Relaxed surfaces of AlGa2N3 (Cmc21)

Miller indices refer to the conventional cell with roughly a = 9.5 Å, b = 5.5 Å, c = 5.1 Å. A slab's termination, or an adsorbate's site, needn't be the most stable one. Unless it was free, the lattice is the bulk crystal's, which may come from another functional.

A (310) slab (8 Al, 16 Ga and 24 N atoms), relaxed in r2SCAN:
48
Lattice="5.1159 0 0 0 9.4668 0 0 0 23.1383" pbc="T T F"
N 0.62 8.679 6.992
N 0.623 2.404 7.068
N 0.693 5.483 7.081
Ga 2.417 2.385 7.287
Al 2.438 5.513 7.29
Ga 2.412 8.675 7.262
Ga 0.032 0.792 7.836
Al 0.034 3.959 7.835
Ga 0.039 7.082 7.815
N 3.256 3.981 7.886
N 3.204 7.07 7.883
N 3.199 0.79 7.96
N 0.607 3.946 9.702
N 0.679 0.751 9.771
Al 2.561 0.781 9.793
Ga 2.55 3.945 9.788
N 0.614 7.14 9.768
Ga 2.554 7.116 9.799
N 3.177 2.332 10.637
Ga 0.02 2.354 10.627
Ga 0.02 5.527 10.644
Al 0.02 8.69 10.629
N 3.24 8.719 10.637
N 3.177 5.526 10.702
N 0.619 8.68 12.437
N 0.619 2.407 12.502
Ga 2.578 2.385 12.511
N 0.682 5.486 12.501
Al 2.578 5.515 12.509
Ga 2.578 8.678 12.494
Ga 5.108 0.793 13.35
Al 0.003 3.958 13.345
Ga 5.112 7.09 13.339
N 3.165 0.793 13.436
N 3.237 3.988 13.367
N 3.172 7.066 13.37
N 0.641 3.949 15.179
N 0.698 0.758 15.253
Al 2.592 0.78 15.303
Ga 2.59 3.947 15.302
N 0.647 7.136 15.255
Ga 2.597 7.123 15.323
Al 4.996 8.692 15.849
Ga 4.975 2.354 15.852
Ga 4.97 5.53 15.876
N 3.181 2.335 16.07
N 3.178 5.527 16.146
N 3.251 8.722 16.058

A (010) slab (8 Al, 16 Ga and 24 N atoms), relaxed in r2SCAN:
48
Lattice="5.1159 0 0 0 9.4699 0 0 0 23.1391" pbc="T T F"
N 3.249 0 7.011
N 3.182 3.195 7.071
N 3.182 6.275 7.071
Al 4.992 0 7.268
Ga 4.976 3.162 7.289
Ga 4.976 6.308 7.289
Ga 2.595 1.568 7.815
Ga 2.595 7.902 7.815
N 0.646 1.545 7.885
Al 2.588 4.735 7.86
N 0.646 7.925 7.885
N 0.693 4.735 7.965
N 3.229 4.735 9.704
N 3.171 1.54 9.769
Ga 5.111 1.57 9.802
Al 5.115 4.735 9.781
N 3.171 7.93 9.769
Ga 5.111 7.9 9.802
Al 2.577 0 10.646
N 0.619 3.194 10.637
Ga 2.578 3.163 10.627
N 0.619 6.276 10.637
Ga 2.578 6.307 10.627
N 0.68 0 10.704
N 3.238 0 12.435
Al 0.019 0 12.493
Ga 0.02 3.163 12.512
N 3.177 3.194 12.502
Ga 0.02 6.307 12.512
N 3.177 6.276 12.502
Ga 2.554 1.57 13.337
Ga 2.554 7.9 13.337
N 0.613 1.54 13.37
N 0.671 4.735 13.435
Al 2.557 4.735 13.358
N 0.613 7.93 13.37
N 3.251 4.735 15.175
N 3.204 1.545 15.254
Ga 0.037 1.568 15.324
Al 0.03 4.735 15.279
Ga 0.037 7.902 15.324
N 3.204 7.925 15.254
Al 2.434 0 15.871
Ga 2.418 3.162 15.85
Ga 2.418 6.308 15.85
N 0.691 0 16.129
N 0.624 3.195 16.068
N 0.624 6.275 16.068

A (100) slab (10 Al, 20 Ga and 30 N atoms), relaxed in r2SCAN with the first 20 atoms held:
60
Lattice="5.1159 0 0 0 5.4651 0 0 0 36.0171" pbc="T T F"
N 0.603 0.932 14.814
Ga 2.558 0.918 14.842
Ga 0 4.547 14.842
N 3.161 4.533 14.814
Ga 0 1.815 16.44
Ga 2.558 3.65 16.44
N 3.161 1.8 16.468
N 0.603 3.665 16.468
N 0.665 0.865 18.009
Al 2.559 0.9 18.009
Al 0.001 4.565 18.009
N 3.223 4.6 18.009
N 3.161 1.8 19.549
N 0.603 3.665 19.549
Ga 0 1.815 19.577
Ga 2.558 3.65 19.577
N 0.603 0.932 21.203
Ga 2.558 0.918 21.175
Ga 0 4.547 21.175
N 3.161 4.533 21.203
N 3.197 1.798 6.997
N 0.639 3.668 6.997
Ga 5.011 1.984 7.169
Ga 2.453 3.481 7.169
N 0.679 0.865 8.527
Al 2.57 0.888 8.486
Al 0.012 4.577 8.486
N 3.237 4.6 8.527
Ga 0.001 1.82 10.119
N 3.159 1.789 10.072
Ga 2.559 3.645 10.119
N 0.601 3.676 10.072
N 0.605 0.933 11.734
Ga 2.56 0.917 11.699
Ga 0.002 4.548 11.699
N 3.163 4.532 11.734
Al 5.115 1.833 13.275
N 3.222 1.867 13.273
N 0.665 3.598 13.273
Al 2.557 3.632 13.275
Al 5.115 1.833 22.742
N 3.222 1.867 22.744
N 0.665 3.598 22.744
Al 2.557 3.632 22.742
N 0.605 0.933 24.283
Ga 2.56 0.917 24.318
Ga 0.002 4.548 24.318
N 3.163 4.532 24.283
Ga 0.001 1.82 25.898
N 3.159 1.789 25.945
Ga 2.559 3.645 25.898
N 0.601 3.676 25.945
N 0.679 0.865 27.491
Al 2.57 0.888 27.531
Al 0.012 4.577 27.531
N 3.237 4.6 27.491
Ga 5.011 1.984 28.849
Ga 2.453 3.481 28.849
N 3.197 1.798 29.02
N 0.639 3.668 29.02

A (310) slab (12 Al, 24 Ga and 36 N atoms), relaxed in r2SCAN with the first 24 atoms held:
72
Lattice="5.1159 0 0 0 9.4668 0 0 0 28.6051" pbc="T T F"
N 0.603 8.68 12.437
N 0.603 2.407 12.502
Ga 2.558 2.38 12.485
N 0.665 5.486 12.503
Al 2.559 5.516 12.486
Ga 2.558 8.682 12.468
Ga 0 0.791 13.403
N 3.161 0.793 13.435
Al 0.001 3.957 13.386
N 3.223 3.987 13.369
Ga 0 7.093 13.386
N 3.161 7.066 13.369
N 0.665 0.754 15.236
Al 2.559 0.783 15.219
N 0.603 3.948 15.17
Ga 2.558 3.949 15.202
N 0.603 7.141 15.236
Ga 2.558 7.115 15.219
N 3.161 2.334 16.103
Ga 0 2.36 16.12
Ga 0 5.526 16.137
Al 0.001 8.692 16.119
N 3.223 8.721 16.102
N 3.161 5.527 16.168
N 0.615 8.678 6.991
N 0.617 2.404 7.067
N 0.687 5.483 7.079
Ga 2.412 2.385 7.28
Al 2.433 5.513 7.282
Ga 2.406 8.674 7.256
Ga 0.026 0.792 7.836
Al 0.028 3.96 7.837
Ga 0.033 7.082 7.816
N 3.25 3.981 7.881
N 3.198 7.069 7.879
N 3.193 0.79 7.954
N 0.597 3.946 9.701
N 0.671 0.75 9.769
Al 2.551 0.78 9.784
Ga 2.539 3.946 9.78
N 0.605 7.14 9.767
Ga 2.544 7.116 9.791
N 3.17 2.332 10.631
Ga 0.016 2.353 10.636
Al 0.015 8.691 10.637
N 3.232 8.719 10.631
Ga 0.016 5.527 10.652
N 3.169 5.526 10.696
N 0.611 8.682 17.909
N 0.612 2.409 17.974
Ga 2.574 2.388 17.969
N 0.674 5.489 17.974
Al 2.573 5.517 17.968
Ga 2.574 8.68 17.953
Ga 5.097 0.795 18.825
N 3.229 3.99 18.836
Al 5.109 3.96 18.821
N 3.163 7.067 18.839
Ga 5.102 7.092 18.815
N 3.155 0.795 18.904
N 0.692 0.76 20.724
N 0.635 3.951 20.651
N 0.641 7.138 20.726
Al 2.586 0.781 20.768
Ga 2.584 3.949 20.769
Ga 2.591 7.126 20.789
Ga 4.97 2.356 21.325
Ga 4.964 5.533 21.349
Al 4.991 8.694 21.323
N 3.175 2.336 21.538
N 3.245 8.725 21.526
N 3.173 5.529 21.614

A (010) slab (12 Al, 24 Ga and 36 N atoms), relaxed in r2SCAN with the first 24 atoms held:
72
Lattice="5.1159 0 0 0 9.4699 0 0 0 28.6042" pbc="T T F"
N 3.223 0 12.435
Al 0.001 0 12.47
Ga 0 3.166 12.487
N 3.161 3.194 12.502
Ga 0 6.304 12.487
N 3.161 6.275 12.502
N 0.603 1.54 13.37
Ga 2.558 1.569 13.384
N 0.665 4.735 13.437
Al 2.559 4.735 13.402
N 0.603 7.929 13.37
Ga 2.558 7.901 13.384
N 3.161 1.54 15.234
Ga 0 1.569 15.22
Al 0.001 4.735 15.202
N 3.223 4.735 15.168
Ga 0 7.901 15.22
N 3.161 7.929 15.234
Al 2.559 0 16.135
N 0.603 3.194 16.102
Ga 2.558 3.166 16.117
N 0.603 6.275 16.102
Ga 2.558 6.304 16.117
N 0.665 0 16.169
N 3.243 0 7.008
N 3.176 3.195 7.068
N 3.176 6.275 7.068
Al 4.986 0 7.262
Ga 4.97 3.162 7.282
Ga 4.97 6.308 7.282
Ga 2.59 1.568 7.815
Ga 2.59 7.902 7.815
N 0.64 1.545 7.881
Al 2.583 4.735 7.859
N 0.64 7.925 7.881
N 0.688 4.735 7.96
N 3.221 4.735 9.702
N 3.163 1.54 9.767
Ga 5.101 1.57 9.793
Al 5.106 4.735 9.773
N 3.163 7.93 9.767
Ga 5.101 7.9 9.793
N 0.612 3.194 10.632
Ga 2.574 3.163 10.635
N 0.612 6.276 10.632
Ga 2.574 6.307 10.635
N 0.673 0 10.699
Al 2.573 0 10.654
N 3.231 0 17.905
Al 0.015 0 17.95
Ga 0.016 3.163 17.969
N 3.17 3.194 17.972
Ga 0.016 6.307 17.969
N 3.17 6.276 17.972
N 0.605 1.54 18.837
Ga 2.543 1.57 18.811
Al 2.548 4.735 18.831
N 0.605 7.93 18.837
Ga 2.543 7.9 18.811
N 0.663 4.735 18.902
N 3.246 4.735 20.644
N 3.198 1.545 20.723
Al 0.025 4.735 20.745
N 3.198 7.925 20.723
Ga 0.032 1.568 20.789
Ga 0.032 7.902 20.789
Al 2.428 0 21.342
Ga 2.412 3.162 21.323
Ga 2.412 6.308 21.323
N 0.618 3.195 21.536
N 0.618 6.275 21.536
N 0.685 0 21.596
